Relaxed structures from a DFT study of Cu on Rh's site at the 1/2⟨110⟩ edge dislocation in Rh (Fm-3m)

They can include metastable forms and reference structures, such as a clean host or a free molecule. Learned potentials proposed many of the starting structures, and made any amorphous part.

The defect in the perfect supercell (CuRh287), relaxed in PBEsol with the first 48 atoms held:
288
Lattice="21.3903 0 0 10.6951 19.6482 0 0 0 9.2623" pbc="T T T"
Rh 5.348 6.549 0
Rh 8.021 6.549 0
Rh 10.695 6.549 0
Rh 13.369 6.549 0
Rh 9.358 2.183 0.772
Rh 17.38 8.733 0.772
Rh 20.053 8.733 0.772
Rh 22.727 8.733 0.772
Rh 20.053 15.282 0.772
Rh 8.021 4.366 1.544
Rh 10.695 4.366 1.544
Rh 18.717 10.916 1.544
Rh 21.39 10.916 1.544
Rh 9.358 0 2.316
Rh 6.685 6.549 2.316
Rh 9.358 6.549 2.316
Rh 12.032 6.549 2.316
Rh 20.053 13.099 2.316
Rh 16.043 8.733 3.087
Rh 18.717 8.733 3.087
Rh 21.39 8.733 3.087
Rh 24.064 8.733 3.087
Rh 9.358 4.366 3.859
Rh 20.053 10.916 3.859
Rh 5.348 6.549 4.631
Rh 8.021 6.549 4.631
Rh 10.695 6.549 4.631
Rh 13.369 6.549 4.631
Rh 9.358 2.183 5.403
Rh 17.38 8.733 5.403
Rh 20.053 8.733 5.403
Rh 22.727 8.733 5.403
Rh 20.053 15.282 5.403
Rh 8.021 4.366 6.175
Rh 10.695 4.366 6.175
Rh 18.717 10.916 6.175
Rh 21.39 10.916 6.175
Rh 9.358 0 6.947
Rh 6.685 6.549 6.947
Rh 9.358 6.549 6.947
Rh 12.032 6.549 6.947
Rh 20.053 13.099 6.947
Rh 16.043 8.733 7.719
Rh 18.717 8.733 7.719
Rh 21.39 8.733 7.719
Rh 24.064 8.733 7.719
Rh 9.358 4.366 8.49
Rh 20.053 10.916 8.49
Rh 5.346 0.001 0
Rh 8.021 -0.001 0
Rh 10.695 -0.001 0
Rh 13.369 0.001 0.001
Rh 16.044 -0.002 0.002
Rh 16.043 6.548 0.001
Rh 18.717 6.549 0.001
Rh 21.39 6.549 0.001
Rh 24.064 6.549 0.001
Rh 8.023 13.1 -0.001
Rh 10.693 13.1 -0.001
Rh 13.367 13.1 -0.001
Rh 16.042 13.099 0
Rh 18.716 13.099 0
Rh 21.39 13.099 0
Rh 24.064 13.099 0
Rh 26.739 13.1 0
Rh 13.366 19.646 0.002
Rh 1.334 2.18 0.771
Rh 4.011 2.183 0.772
Rh 6.684 2.183 0.772
Rh 12.032 2.183 0.772
Rh 14.705 2.183 0.772
Rh 17.382 2.179 0.77
Rh 20.053 2.182 0.77
Rh 6.684 8.732 0.772
Rh 9.358 8.732 0.771
Rh 12.032 8.732 0.772
Rh 14.706 8.732 0.772
Rh 25.401 8.732 0.772
Rh 9.358 15.286 0.77
Rh 12.026 15.286 0.768
Rh 14.703 15.284 0.772
Rh 17.379 15.282 0.772
Rh 22.727 15.282 0.772
Rh 25.404 15.283 0.771
Rh 28.081 15.286 0.768
Rh 2.67 4.36 1.542
Rh 5.346 4.366 1.544
Rh 13.37 4.366 1.544
Rh 16.047 4.36 1.542
Rh 18.718 4.367 1.545
Rh 21.39 4.367 1.545
Rh 8.021 10.915 1.543
Rh 10.695 10.915 1.543
Rh 13.369 10.916 1.543
Rh 16.042 10.916 1.544
Rh 24.064 10.916 1.544
Rh 26.738 10.917 1.543
Rh 10.692 17.465 1.54
Rh 13.363 17.466 1.548
Rh 16.042 17.465 1.545
Rh 18.716 17.465 1.544
Rh 21.39 17.465 1.544
Rh 24.064 17.465 1.546
Rh 26.743 17.467 1.55
Rh 29.413 17.465 1.54
Rh 1.337 -0.001 2.314
Rh 4.009 0 2.315
Rh 6.684 0 2.316
Rh 12.032 0 2.316
Rh 14.707 0 2.315
Rh 17.379 0 2.314
Rh 4.011 6.549 2.316
Rh 14.707 6.548 2.316
Rh 17.38 6.548 2.316
Rh 20.054 6.549 2.317
Rh 22.727 6.548 2.316
Rh 9.358 13.103 2.313
Rh 12.031 13.1 2.315
Rh 14.705 13.1 2.315
Rh 17.379 13.099 2.315
Rh 22.727 13.099 2.315
Rh 25.401 13.099 2.316
Rh 28.075 13.101 2.315
Rh 30.748 19.643 2.31
Rh 2.674 2.183 3.089
Rh 5.348 2.183 3.088
Rh 8.021 2.183 3.088
Rh 10.695 2.183 3.088
Rh 13.369 2.183 3.087
Rh 16.043 2.183 3.089
Rh 18.716 2.182 3.086
Rh 21.39 2.182 3.086
Rh 5.348 8.733 3.088
Rh 8.022 8.733 3.087
Rh 10.695 8.733 3.087
Rh 13.369 8.733 3.088
Rh 10.693 15.284 3.088
Rh 13.368 15.282 3.086
Rh 16.042 15.282 3.087
Rh 18.716 15.282 3.087
Rh 21.39 15.282 3.087
Rh 24.064 15.282 3.087
Rh 26.738 15.282 3.086
Rh 29.414 15.283 3.089
Rh 4.01 4.366 3.859
Rh 6.684 4.366 3.859
Rh 12.032 4.366 3.859
Rh 14.706 4.366 3.859
Rh 17.38 4.367 3.861
Rh 20.053 4.359 3.864
Rh 22.728 4.367 3.861
Rh 6.684 10.915 3.858
Rh 9.358 10.922 3.855
Rh 12.032 10.915 3.858
Rh 14.705 10.916 3.86
Rh 17.379 10.916 3.86
Rh 22.727 10.916 3.86
Rh 25.401 10.916 3.86
Rh 12.027 17.465 3.86
Rh 14.707 17.465 3.859
Rh 17.379 17.465 3.859
Rh 20.053 17.465 3.86
Rh 22.727 17.465 3.86
Rh 25.399 17.465 3.86
Rh 28.079 17.465 3.859
Rh 30.748 17.465 3.859
Rh -0.002 -0.001 4.63
Rh 2.673 0 4.633
Rh 5.347 0 4.632
Rh 8.021 0 4.631
Rh 10.695 0 4.632
Rh 13.369 0 4.631
Rh 16.043 0 4.633
Rh 18.718 -0.002 4.63
Rh 16.043 6.549 4.631
Rh 18.717 6.549 4.632
Rh 21.39 6.549 4.632
Rh 24.064 6.549 4.631
Rh 8.021 13.1 4.633
Rh 10.695 13.1 4.633
Rh 13.369 13.099 4.63
Rh 16.043 13.099 4.631
Rh 18.716 13.099 4.631
Rh 21.39 13.099 4.631
Rh 24.064 13.099 4.631
Rh 26.737 13.099 4.63
Rh 1.336 2.181 5.404
Rh 4.01 2.183 5.403
Rh 6.684 2.183 5.403
Rh 12.032 2.183 5.404
Rh 14.706 2.182 5.404
Rh 17.38 2.182 5.404
Rh 20.053 2.179 5.406
Rh 6.684 8.734 5.403
Rh 9.358 8.733 5.402
Rh 12.032 8.733 5.403
Rh 14.705 8.733 5.403
Rh 25.401 8.733 5.403
Rh 9.358 15.287 5.408
Rh 12.032 15.282 5.405
Rh 14.705 15.282 5.404
Rh 17.379 15.282 5.403
Rh 22.727 15.282 5.403
Rh 25.402 15.282 5.404
Rh 28.075 15.283 5.405
Rh 2.673 4.365 6.176
Rh 5.347 4.366 6.175
Rh 13.369 4.366 6.175
Rh 16.043 4.366 6.176
Rh 18.716 4.367 6.176
Rh 21.39 4.367 6.176
Rh 8.022 10.915 6.173
Rh 10.694 10.915 6.173
Rh 13.365 10.922 6.177
Rh 16.042 10.916 6.175
Rh 24.065 10.916 6.175
Rh 26.741 10.922 6.177
Rh 10.693 17.466 6.178
Rh 13.364 17.463 6.169
Rh 16.042 17.465 6.173
Rh 18.716 17.465 6.175
Rh 21.391 17.465 6.175
Rh 24.065 17.465 6.173
Rh 26.744 17.464 6.17
Rh 29.415 17.466 6.179
Rh 4.008 -0.001 6.947
Rh 6.684 0 6.946
Rh 12.032 0 6.947
Rh 14.708 -0.002 6.947
Rh 4.011 6.55 6.947
Rh 17.379 6.55 6.947
Rh 20.053 6.55 6.947
Rh 22.727 6.55 6.947
Rh 14.705 6.55 6.947
Rh 9.358 13.1 6.948
Rh 12.029 13.102 6.948
Rh 14.706 13.099 6.947
Rh 17.379 13.099 6.947
Rh 22.727 13.099 6.947
Rh 25.4 13.099 6.947
Rh 28.077 13.102 6.948
Rh 30.749 19.644 6.949
Rh 12.025 19.644 6.951
Rh 28.081 19.644 6.951
Rh 2.672 2.182 7.719
Rh 5.347 2.183 7.718
Rh 8.021 2.183 7.719
Rh 10.695 2.183 7.719
Rh 13.37 2.183 7.718
Rh 16.044 2.182 7.72
Rh 18.719 2.182 7.719
Rh 21.388 2.182 7.719
Rh 5.348 8.733 7.718
Rh 8.021 8.733 7.718
Rh 10.695 8.733 7.718
Rh 13.369 8.734 7.718
Rh 10.692 15.286 7.72
Rh 13.367 15.283 7.717
Rh 16.042 15.281 7.718
Rh 18.716 15.283 7.719
Rh 21.391 15.283 7.719
Rh 24.065 15.281 7.718
Rh 26.74 15.284 7.717
Rh 29.413 15.284 7.72
Rh 4.011 4.366 8.49
Rh 6.684 4.366 8.49
Rh 12.032 4.366 8.491
Rh 14.706 4.366 8.49
Rh 17.38 4.367 8.49
Rh 20.053 4.365 8.491
Rh 22.727 4.367 8.49
Rh 6.685 10.915 8.491
Rh 9.358 10.917 8.49
Rh 12.031 10.915 8.491
Rh 14.706 10.916 8.491
Rh 17.379 10.916 8.491
Rh 22.727 10.916 8.491
Rh 25.401 10.916 8.491
Rh 12.028 17.465 8.49
Rh 14.701 17.465 8.49
Rh 17.37 17.465 8.491
Rh 20.053 17.465 8.491
Rh 22.736 17.465 8.491
Rh 25.406 17.465 8.491
Rh 28.078 17.465 8.491
Cu 30.748 17.465 8.491
Rh -0.002 -0.002 9.261
Rh 29.414 19.644 9.261
